Relaxed crystal structures

Ca2LaGeS4Cl3 (Cmc21), relaxed in r2SCAN:
{"group": "Cmc2_1", "cell": {"a": 9.395, "b": 17.41, "c": 6.355}, "sites": [["Ca", "8b", 0.2139, 0.081, 0], ["La", "4a", 0, 0.3073, 0.0078], ["Ge", "4a", 0, 0.1577, 0.5752], ["S", "4a", 0, 0.0395, 0.7028], ["S", "4a", 0, 0.1628, 0.2252], ["S", "8b", 0.186, 0.216, 0.7234], ["Cl", "4a", 0, 0.3761, 0.4191], ["Cl", "8b", 0.1793, 0.4369, 0.8978]]}

Ca2GeS4 (Pnma), relaxed in r2SCAN:
{"group": "Pnma", "cell": {"a": 13.707, "b": 8.2, "c": 6.325}, "sites": [["Ca", "4a", 0, 0, 0], ["Ca", "4c", 0.273, 0.25, 0.9851], ["Ge", "4c", 0.093, 0.25, 0.4086], ["S", "4c", 0.093, 0.25, 0.7562], ["S", "4c", 0.4427, 0.25, 0.2289], ["S", "8d", 0.1682, 0.0371, 0.261]]}

GeS2 (I-42d), relaxed in r2SCAN:
{"group": "I-42d", "cell": {"a": 11.016, "c": 19.08}, "sites": [["Ge", "16e", 0.0922, 0.127, 0.0633], ["S", "8d", 0.2108, 0.25, 0.125], ["S", "8c", 0, 0, 0.137], ["S", "16e", 0.2363, 0.038, -0.0008]]}

Ca26GeS27 (Fm-3m), relaxed in r2SCAN:
{"group": "Fm-3m", "cell": {"a": 17.055}, "sites": [["Ge", "4a", 0, 0, 0], ["Ca", "48h", 0, 0.1662, 0.1662], ["Ca", "24e", 0.3333, 0, 0], ["Ca", "32f", 0.3333, 0.3333, 0.3333], ["S", "24e", 0.1646, 0, 0], ["S", "32f", 0.1666, 0.1666, 0.1666], ["S", "4b", 0.5, 0.5, 0.5], ["S", "48i", 0.5, 0.1667, 0.1667]]}

CaLa2S4 (I-42d), relaxed in r2SCAN:
{"group": "I-42d", "cell": {"a": 8.682, "c": 8.75}, "sites": [["Ca", "4a", 0, 0, 0], ["La", "8d", 0.6312, 0.25, 0.125], ["S", "16e", 0.9277, 0.181, 0.304]]}

CaS (P63/mmc), relaxed in r2SCAN:
{"group": "P6_3/mmc", "cell": {"a": 4.013, "c": 39.784}, "sites": [["S", "2a", 0, 0, 0], ["Ca", "4f", "1/3", "2/3", 0.0414], ["S", "4f", "2/3", "1/3", 0.0828], ["Ca", "4e", 0, 0, 0.1241], ["S", "4f", "1/3", "2/3", 0.1655], ["Ca", "4f", "2/3", "1/3", 0.2069], ["S", "2b", 0, 0, 0.25]]}
